Relaxed surfaces of TiV2Co9 (P-3m1)

Miller indices refer to the conventional cell with roughly a = 5.0 Å, c = 6.1 Å. A slab's termination, or an adsorbate's site, needn't be the most stable one. Unless it was free, the lattice is the bulk crystal's, which may come from another functional.

A (0001) slab (18 Co, 2 Ti and 4 V atoms, net moment 14.5 μB), relaxed in r2SCAN with the first 8 atoms held:
24
Lattice="5.0069 0 0 -2.5035 4.3361 0 0 0 24.9543" pbc="T T F"
Co 0 1.466 11.403
Co -1.234 3.603 11.403
Co 1.234 3.603 11.403
V 2.503 1.445 11.476
Ti 0 0 13.478
Co 2.503 0 13.478
Co -1.252 2.168 13.478
Co 1.252 2.168 13.478
Ti 0 0 7.279
Co 2.503 0.008 7.395
Co 1.259 2.164 7.395
Co 3.748 2.164 7.395
V 0 2.891 9.33
Co 1.257 0.726 9.392
Co 3.75 0.726 9.392
Co 2.503 2.885 9.392
V 0 2.891 15.539
Co 1.269 0.732 15.577
Co 3.738 0.732 15.577
Co 2.503 2.871 15.577
Co 0 1.444 17.524
V 2.503 1.445 17.55
Co -1.253 3.614 17.524
Co 1.253 3.614 17.524

A (10-11) slab (54 Co, 6 Ti and 12 V atoms, net moment 44.6 μB), relaxed in r2SCAN:
72
Lattice="5.0069 0 0 0 15.0137 0 0 0 25.3188" pbc="T T F"
Ti 0 14.962 7.394
Co 2.503 0.061 7.501
Co 1.237 2.1 7.998
Co 3.77 2.1 7.998
Co 1.295 9.622 8.095
Co 3.712 9.622 8.095
Co 0 4.154 8.534
Co 2.503 11.72 8.501
V 2.503 4.167 8.575
V 0 11.725 8.575
Co 1.27 6.264 9.074
Co 3.737 6.264 9.074
Co 1.244 13.753 9.092
Co 3.763 13.753 9.092
Co 0 0.819 9.716
V 2.503 0.841 9.67
V 0 8.286 9.695
Co 2.503 8.281 9.669
Co 1.27 2.897 10.286
Co 3.737 2.897 10.286
Co 1.215 10.389 10.285
Co 3.792 10.389 10.285
Ti 0 5.022 10.838
Co 2.503 5.008 10.854
Co 0 12.502 10.865
Ti 2.503 12.498 10.89
Co 1.276 7.108 11.485
Co 3.731 7.108 11.485
Co 1.242 14.616 11.493
Co 3.765 14.616 11.493
Co 2.503 1.638 12.05
Co 0 9.136 12.036
V 0 1.673 12.103
V 2.503 9.192 12.084
Co 1.249 3.76 12.657
Co 3.758 3.76 12.657
Co 1.249 11.247 12.662
Co 3.758 11.247 12.662
V 2.503 5.814 13.235
V 0 13.334 13.216
Co 0 5.871 13.283
Co 2.503 13.369 13.269
Co 1.242 0.391 13.826
Co 3.765 0.391 13.826
Co 1.276 7.899 13.834
Co 3.731 7.899 13.834
Ti 2.503 2.509 14.428
Co 0 2.505 14.454
Ti 0 9.984 14.48
Co 2.503 9.998 14.465
Co 1.215 4.618 15.034
Co 3.792 4.618 15.034
Co 1.27 12.11 15.032
Co 3.737 12.11 15.032
V 0 6.721 15.624
Co 2.503 6.725 15.65
Co 0 14.188 15.602
V 2.503 14.165 15.649
Co 1.244 1.254 16.227
Co 3.763 1.254 16.227
Co 1.27 8.742 16.244
Co 3.737 8.742 16.244
V 0 3.282 16.744
V 2.503 10.84 16.744
Co 2.503 3.287 16.818
Co 0 10.853 16.785
Co 1.295 5.385 17.224
Co 3.712 5.385 17.224
Co 1.237 12.907 17.321
Co 3.77 12.907 17.321
Co 2.503 14.946 17.818
Ti 0 0.044 17.925

A (10-10) slab (54 Co, 6 Ti and 12 V atoms, net moment 45.8 μB), relaxed in r2SCAN:
72
Lattice="5.0069 0 0 0 12.2557 0 0 0 27.7084" pbc="T T F"
Ti 0 0.22 7.368
Co 2.503 12.057 7.503
Co 1.217 10.221 8.146
Co 3.79 10.221 8.146
Co 1.236 4.093 8.177
Co 3.771 4.093 8.177
V 2.503 1.967 8.696
Co 0 8.163 8.85
V 2.503 8.193 8.822
Co 0 2.088 8.859
Co 1.234 6.134 9.403
Co 3.772 6.134 9.403
Co 1.221 0.015 9.503
Co 3.786 0.015 9.503
Co 2.503 4.044 10.227
V 0 10.212 10.244
Co 2.503 10.186 10.234
V 0 4.11 10.302
Co 1.253 2.068 10.948
Co 3.754 2.068 10.948
Co 1.246 8.188 10.938
Co 3.761 8.188 10.938
Ti 2.503 6.108 11.646
Co 0 6.125 11.654
Co 0 12.241 11.709
Ti 2.503 12.251 11.725
Co 1.238 4.051 12.421
Co 3.769 4.051 12.421
Co 1.235 10.172 12.436
Co 3.772 10.172 12.436
V 0 2 13.117
Co 2.503 2.071 13.157
V 0 8.137 13.152
Co 2.503 8.19 13.154
Co 1.256 6.13 13.83
Co 3.751 6.13 13.83
Co 1.248 12.253 13.879
Co 3.759 12.253 13.879
Co 0 4.057 14.552
V 2.503 4.127 14.591
Co 0 10.194 14.555
V 2.503 10.246 14.557
Co 1.265 2.076 15.288
Co 3.742 2.076 15.288
Co 1.268 8.212 15.273
Co 3.739 8.212 15.273
Ti 0 6.132 15.983
Co 2.503 6.142 16
Ti 0 0.02 16.062
Co 2.503 0.003 16.055
Co 1.251 4.06 16.76
Co 3.756 4.06 16.76
Co 1.257 10.196 16.771
Co 3.749 10.196 16.771
V 2.503 2.018 17.406
Co 0 2.084 17.481
Co 0 8.198 17.474
V 2.503 8.172 17.464
Co 1.282 6.113 18.205
Co 3.725 6.113 18.205
Co 1.269 12.249 18.306
Co 3.738 12.249 18.306
Co 2.503 4.04 18.85
V 0 10.191 18.886
Co 2.503 10.22 18.859
V 0 4.161 19.012
Co 1.268 2.034 19.531
Co 3.739 2.034 19.531
Co 1.287 8.163 19.562
Co 3.72 8.163 19.562
Co 0 6.326 20.205
Ti 2.503 5.908 20.34
